Relaxed structures: I-42d SiO2(100) on Pm-3m SrZrO3(110)

2 cells of SiO2(100) on 3 of SrZrO3(110), with [001] along [1-11]; the film is strained by +3.8% and −1.8% in the plane and +0.9% along its normal. The learned potential PET-MAD placed the film on the substrate, for up to three pairs of terminations. DFT then relaxed up to 6 Å on each side of the interface, with the rest of the substrate held and the rest of the film rigid, and the same atoms of each slab alone.

The interface (127 O, 32 Si, 21 Sr and 21 Zr atoms), relaxed in r2SCAN+rVV10:
201
Lattice="4.1398 5.8546 0 -8.2797 5.8546 0 0 0 53.76" pbc="T T F"
O -6.205 4.827 7.121
O -2.065 4.827 7.121
O 2.075 4.827 7.121
O 0.002 2.68 7.829
O -4.138 8.534 7.829
O 0.002 8.535 7.829
Sr 0.002 0.119 7.977
Zr -2.068 3.133 8.032
Zr 2.072 3.133 8.032
Sr -4.138 5.974 7.977
Sr 0.002 5.974 7.977
Zr -2.068 8.988 8.032
O -6.208 7.019 9.191
O -2.068 7.019 9.191
O 2.071 7.019 9.191
O -2.071 4.005 9.792
O 2.069 4.005 9.792
O -2.071 9.86 9.792
O -4.139 5.761 10.91
O 0 5.761 10.91
Zr -6.21 5.888 10.869
Zr -2.07 5.888 10.869
Zr 2.07 5.888 10.869
O -4.139 11.615 10.91
Sr -4.14 3.079 11.075
Sr 0 3.079 11.075
Sr -4.14 8.934 11.075
O -2.07 1.464 12.386
O -6.21 4.391 12.386
O -2.07 4.391 12.386
O 2.07 4.391 12.386
O -6.21 7.318 12.386
O -2.07 7.318 12.386
Sr 0 0 13.849
O -4.14 2.927 13.849
Zr -2.07 2.927 13.849
O 0 2.927 13.849
Zr 2.07 2.927 13.849
Sr -4.14 5.855 13.849
Sr 0 5.855 13.849
O -4.14 8.782 13.849
Zr -2.07 8.782 13.849
O -2.07 1.464 15.313
O -6.21 4.391 15.313
O -2.07 4.391 15.313
O 2.07 4.391 15.313
O -6.21 7.318 15.313
O -2.07 7.318 15.313
O 0 0 16.777
Sr -4.14 2.927 16.777
Sr 0 2.927 16.777
Zr -6.21 5.855 16.777
O -4.14 5.855 16.777
Zr -2.07 5.855 16.777
O 0 5.855 16.777
Zr 2.07 5.855 16.777
Sr -4.14 8.782 16.777
O -2.07 1.464 18.24
O -6.21 4.391 18.24
O -2.07 4.391 18.24
O 2.07 4.391 18.24
O -6.21 7.318 18.24
O -2.07 7.318 18.24
Sr 0 0 19.704
O -4.14 2.927 19.704
Zr -2.07 2.927 19.704
O 0 2.927 19.704
Zr 2.07 2.927 19.704
Sr -4.14 5.855 19.704
Sr 0 5.855 19.704
O -4.14 8.782 19.704
Zr -2.07 8.782 19.704
O -2.07 1.464 21.168
O -6.21 4.391 21.168
O -2.07 4.391 21.168
O 2.07 4.391 21.168
O -6.21 7.318 21.168
O -2.07 7.318 21.168
Sr -4.202 3 22.569
O -4.128 5.738 22.56
Zr 2.062 5.83 22.626
Zr -6.206 5.887 22.631
Zr -2.082 5.863 22.588
O -0.019 5.905 22.606
Sr -0.047 3.013 22.7
O 0.003 0.003 22.762
Sr -4.12 8.834 22.757
O 1.899 4.223 23.993
O -2.026 10.159 23.953
O -1.998 4.332 24.092
O 2.031 7.133 24.199
O -5.941 7.216 24.221
O -2.196 7.279 24.153
O -0.009 8.754 25.134
Sr -3.948 5.694 25.258
Sr -0.199 6.041 25.274
O -0.052 2.741 25.356
O -4.095 9.015 25.405
Sr -0.019 0.033 25.545
Zr -2.12 2.787 25.564
Zr 2.056 2.914 25.589
Zr -2.052 8.928 25.558
O -5.85 4.85 26.829
O -2.383 4.338 26.937
O 2.376 4.52 26.914
O -1.805 7.387 26.949
O 1.639 6.97 26.978
O -6.659 7.282 27.054
O -4.16 6.798 27.644
O -0.063 4.989 27.68
Si -5.698 6.2 27.747
Si 1.485 5.556 27.767
Si -1.534 4.597 28.278
Si -2.683 7.142 28.272
O -2.139 5.858 29.099
O -1.615 3.352 29.317
O 1.741 5.536 29.344
O -5.862 6.015 29.328
O -2.567 8.38 29.32
O -0.019 8.791 30.095
O 0.002 0.011 30.165
Si -2.593 2.947 30.56
Si -6.747 5.743 30.632
Si 2.606 5.928 30.627
Si -1.58 8.752 30.571
O -2.056 1.521 31.118
O -2.138 10.15 31.178
O -2.467 3.979 31.792
O 2.449 4.848 31.807
O -6.554 6.847 31.785
O -1.671 7.688 31.778
O 0.008 4.357 32.574
O -4.131 7.311 32.579
Si -1.535 4.385 33.046
Si 1.552 4.361 33.046
Si -5.675 7.312 33.046
Si -2.588 7.288 33.046
O -2.057 5.838 33.529
O -6.197 8.765 33.529
O -1.656 3.354 34.278
O 1.671 5.392 34.28
O -5.795 6.281 34.278
O -2.469 8.319 34.28
O 0.009 8.759 35.026
O -4.131 11.687 35.026
Si -2.588 2.897 35.511
Si -6.728 5.825 35.511
Si 2.605 5.849 35.511
Si -1.535 8.776 35.511
O 2.082 7.302 35.994
O -2.057 10.229 35.994
O -2.469 3.928 36.745
O 2.484 4.818 36.743
O -6.609 6.855 36.745
O -1.656 7.745 36.743
O 0.009 4.368 37.491
O -4.131 7.296 37.491
Si -1.535 4.385 37.976
Si 1.552 4.361 37.976
Si -5.675 7.312 37.976
Si -2.588 7.288 37.976
O -2.057 5.838 38.459
O -6.197 8.765 38.459
O -1.656 3.354 39.208
O 1.671 5.392 39.21
O -5.795 6.281 39.208
O -2.469 8.319 39.21
O 0.009 8.759 39.956
O -4.131 11.687 39.956
Si -2.588 2.897 40.441
Si -6.728 5.825 40.441
Si 2.605 5.849 40.441
Si -1.535 8.776 40.441
O 2.082 7.302 40.924
O -2.057 10.229 40.924
O -2.458 3.93 41.675
O 2.476 4.836 41.697
O -6.598 6.858 41.675
O -1.664 7.763 41.697
O 0.014 4.305 42.495
O -4.126 7.232 42.495
Si -1.544 4.327 42.946
Si 1.564 4.311 42.912
Si -2.575 7.238 42.912
Si -5.684 7.255 42.946
O -2.014 5.814 43.403
O -6.154 8.742 43.403
O -1.738 3.251 44.125
O -5.877 6.178 44.125
O 1.671 5.4 44.15
O -2.468 8.327 44.15
Si 2.653 6.258 45.037
O -0.003 8.719 45.01
Si -1.487 9.185 45.037
O -4.143 11.646 45.01
Si -2.538 3.137 45.577
Si -6.678 6.064 45.577
O -2.108 1.523 45.928
O -6.248 4.45 45.928
O -2.419 4.205 46.641
O -6.559 7.133 46.641

The strained slab of I-42d SiO2(100) alone (64 O and 32 Si atoms), relaxed in r2SCAN+rVV10:
96
Lattice="4.1398 5.8546 0 -8.2797 5.8546 0 0 0 33.6" pbc="T T F"
O 2.739 5.032 7.031
O -1.4 7.944 7.029
O 0.042 4.489 7.648
O -4.099 7.415 7.647
Si 1.704 4.526 8.016
Si -2.437 7.447 8.015
O 1.883 2.879 8.488
Si -1.275 4.602 8.462
O -2.26 5.801 8.495
Si -5.415 7.532 8.46
O -1.679 3.4 9.402
O -5.823 6.332 9.399
O 1.576 5.238 9.517
O -2.558 8.165 9.513
O 4.112 5.867 10.183
O -0.026 8.794 10.183
Si -2.631 2.903 10.649
Si -6.772 5.832 10.648
Si 2.556 5.822 10.638
Si -1.583 8.749 10.636
O 2.038 7.3 11.069
O -2.102 10.228 11.065
O -2.438 3.925 11.882
O 2.499 4.855 11.935
O -6.578 6.852 11.882
O -1.641 7.783 11.935
O 0.012 4.37 12.659
O -4.128 7.297 12.659
Si -1.532 4.386 13.139
Si 1.555 4.362 13.14
Si -5.672 7.313 13.139
Si -2.585 7.289 13.14
O -2.054 5.839 13.622
O -6.194 8.766 13.622
O -1.653 3.355 14.371
O 1.674 5.392 14.373
O -5.792 6.282 14.371
O -2.466 8.32 14.373
O 0.012 8.76 15.12
O -4.128 11.687 15.12
Si -2.585 2.898 15.604
Si -6.725 5.825 15.604
Si 2.608 5.849 15.604
Si -1.532 8.777 15.604
O 2.085 7.302 16.087
O -2.054 10.23 16.087
O -2.466 3.929 16.838
O 2.487 4.818 16.837
O -6.606 6.856 16.838
O -1.653 7.746 16.837
O 0.012 4.369 17.585
O -4.128 7.296 17.585
Si -1.532 4.386 18.069
Si 1.555 4.362 18.07
Si -5.672 7.313 18.069
Si -2.585 7.289 18.07
O -2.054 5.839 18.552
O -6.194 8.766 18.552
O -1.653 3.355 19.301
O 1.674 5.392 19.303
O -5.792 6.282 19.301
O -2.466 8.32 19.303
O 0.012 8.76 20.049
O -4.128 11.687 20.049
Si -2.585 2.898 20.534
Si -6.725 5.825 20.534
Si 2.608 5.849 20.534
Si -1.532 8.777 20.534
O 2.085 7.302 21.017
O -2.054 10.23 21.017
O -2.455 3.931 21.769
O 2.479 4.837 21.79
O -6.595 6.858 21.769
O -1.661 7.764 21.79
O 0.016 4.306 22.588
O -4.123 7.233 22.588
Si -1.541 4.328 23.039
Si 1.567 4.311 23.005
Si -2.572 7.239 23.005
Si -5.68 7.255 23.039
O -2.011 5.815 23.496
O -6.151 8.742 23.496
O -1.735 3.251 24.218
O 1.674 5.401 24.243
O -5.874 6.179 24.218
O -2.465 8.328 24.243
Si 2.656 6.258 25.131
O 0 8.72 25.103
Si -1.484 9.186 25.131
O -4.14 11.647 25.103
Si -2.535 3.137 25.67
Si -6.675 6.065 25.67
O -2.105 1.523 26.021
O -6.245 4.451 26.021
O -2.416 4.206 26.735
O -6.556 7.133 26.735
